Relaxed surfaces of LaAl2 (P6/mmm)

Miller indices refer to the conventional cell with roughly a = 4.5 Å, c = 4.3 Å. A slab's termination, or an adsorbate's site, needn't be the most stable one. Unless it was free, the lattice is the bulk crystal's, which may come from another functional.

A (10-11) slab (10 Al and 5 La atoms), relaxed in r2SCAN with the first 3 atoms held:
15
Lattice="4.4647 0 0 2.2323 5.9111 0 0 0 28.3134" pbc="T T F"
Al 4.465 1.701 13.669
La 2.232 4.235 14.157
Al 2.232 0.858 14.644
Al 2.232 1.187 8.077
La 4.465 3.46 8.306
Al 4.465 0.123 8.847
Al 2.232 4.148 10.658
La 2.232 0.791 11.296
Al 4.465 3.374 11.713
Al 4.465 5.095 16.6
La 4.465 1.768 17.017
Al 2.232 4.321 17.656
Al 2.232 2.435 19.467
La 4.465 5.01 20.008
Al 4.465 1.371 20.236

A (0001) slab (8 Al and 4 La atoms), relaxed in r2SCAN with the first 6 atoms held:
12
Lattice="4.4647 0 0 -2.2323 3.8665 0 0 0 31.289" pbc="T T F"
La 0 0 12.291
Al 2.232 1.289 14.527
Al 0 2.578 14.527
La 0 0 16.762
Al 2.232 1.289 18.998
Al 0 2.578 18.998
La 0 0 8.066
Al 2.232 1.289 10.007
Al 0 2.578 10.007
La 0 0 21.197
Al 2.232 1.289 22.973
Al 0 2.578 22.973

A (11-22) slab (40 Al and 20 La atoms), relaxed in r2SCAN:
60
Lattice="6.3186 0 0 0 15.4661 0 0 0 31.4364" pbc="T T F"
La 2.084 11.6 7.939
Al 5.526 10.302 8.423
Al 5.526 12.897 8.423
La 0.115 0.184 9.41
La 0.115 7.549 9.41
Al 3.421 9.014 9.462
Al 3.421 14.185 9.462
Al 3.454 1.279 9.633
Al 3.454 6.454 9.633
Al 1.413 10.251 10.735
Al 1.413 12.949 10.735
La 4.764 3.867 10.969
Al 1.715 2.567 11.079
Al 1.715 5.166 11.079
La 4.59 11.6 11.202
Al 6.292 1.298 12.524
Al 6.292 6.435 12.524
La 3.121 7.761 12.622
Al 0.015 9.015 12.556
Al 0.015 14.184 12.556
La 3.121 15.438 12.622
Al 4.72 2.583 14.122
La 1.572 3.867 14.124
Al 4.72 5.15 14.122
La 1.576 11.6 14.09
Al 4.755 10.306 14.168
Al 4.755 12.893 14.168
La 0.009 0.028 15.718
Al 3.168 1.301 15.718
Al 3.168 6.432 15.718
La 0.009 7.705 15.718
Al 3.168 9.018 15.718
Al 3.168 14.181 15.718
Al 1.617 2.583 17.315
La 4.765 3.867 17.313
Al 1.617 5.15 17.315
Al 1.582 10.306 17.269
La 4.761 11.6 17.346
Al 1.582 12.893 17.269
La 3.216 7.761 18.814
La 3.216 15.438 18.814
Al 0.045 1.298 18.912
Al 0.045 6.435 18.912
Al 0.003 9.015 18.88
Al 0.003 14.184 18.88
La 1.747 11.6 20.235
Al 4.622 2.567 20.358
Al 4.622 5.166 20.358
La 1.573 3.867 20.467
Al 4.924 10.251 20.701
Al 4.924 12.949 20.701
Al 2.883 1.279 21.803
Al 2.883 6.454 21.803
La 6.222 0.184 22.026
La 6.222 7.549 22.026
Al 2.916 9.014 21.975
Al 2.916 14.185 21.975
Al 0.81 10.302 23.013
Al 0.81 12.897 23.013
La 4.253 11.6 23.497

A (10-12) slab (32 Al and 16 La atoms), relaxed in r2SCAN:
48
Lattice="4.4647 0 0 0 17.8652 0 0 0 31.1229" pbc="T T F"
La 0 0.397 8.193
Al 0 3.726 8.907
Al 0 12.919 9.127
Al 2.232 2.459 9.21
Al 2.232 11.712 9.721
La 2.232 5.741 9.778
La 2.232 14.872 9.781
Al 2.232 0.169 10.441
Al 2.232 9.166 10.639
Al 0 7.928 11.097
Al 0 16.91 11.122
La 0 2.3 11.833
La 0 11.124 11.84
Al 0 14.513 12.148
Al 0 5.602 12.25
Al 2.232 13.423 12.926
Al 2.232 4.53 13.024
La 2.232 7.811 13.636
La 2.232 16.765 13.635
Al 2.232 2.281 14.318
Al 2.232 11.179 14.293
Al 0 1.135 14.933
Al 0 10.073 14.974
La 0 13.399 15.494
La 0 4.485 15.629
Al 0 7.812 16.149
Al 0 16.749 16.19
Al 2.232 6.705 16.829
Al 2.232 15.604 16.805
La 2.232 1.12 17.488
La 2.232 10.074 17.487
Al 2.232 13.354 18.099
Al 2.232 4.462 18.197
Al 0 12.282 18.873
Al 0 3.371 18.975
La 0 6.76 19.283
La 0 15.584 19.29
Al 0 0.975 20.001
Al 0 9.957 20.026
Al 2.232 8.719 20.484
Al 2.232 17.715 20.681
La 2.232 3.012 21.341
La 2.232 12.144 21.345
Al 2.232 6.173 21.402
Al 2.232 15.426 21.913
Al 0 4.965 21.996
Al 0 14.159 22.216
La 0 17.488 22.93
